Relaxed structures: bilayer Ni2BiTe2

The layers stand free in vacuum.

The bilayer (2 Bi, 4 Ni and 4 Te atoms), relaxed in r2SCAN+rVV10:
10
Lattice="3.9465 0 0 -1.9733 3.4178 0 0 0 29.16" pbc="T T F"
Te 1.973 1.139 7.959
Ni 0 0 9.115
Bi 0 2.279 10.525
Ni 0 0 11.951
Te 1.973 1.139 13.098
Te 0 2.279 16.062
Ni 0 0 17.209
Bi 1.973 1.139 18.635
Ni 0 0 20.045
Te 0 2.279 21.201

One layer alone (1 Bi, 2 Ni and 2 Te atoms), relaxed in r2SCAN+rVV10:
5
Lattice="3.9465 0 0 -1.9733 3.4178 0 0 0 29.16" pbc="T T F"
Te 0 2.279 16.057
Ni 0 0 17.217
Bi 1.973 1.139 18.631
Ni 0 0 20.044
Te 0 2.279 21.205
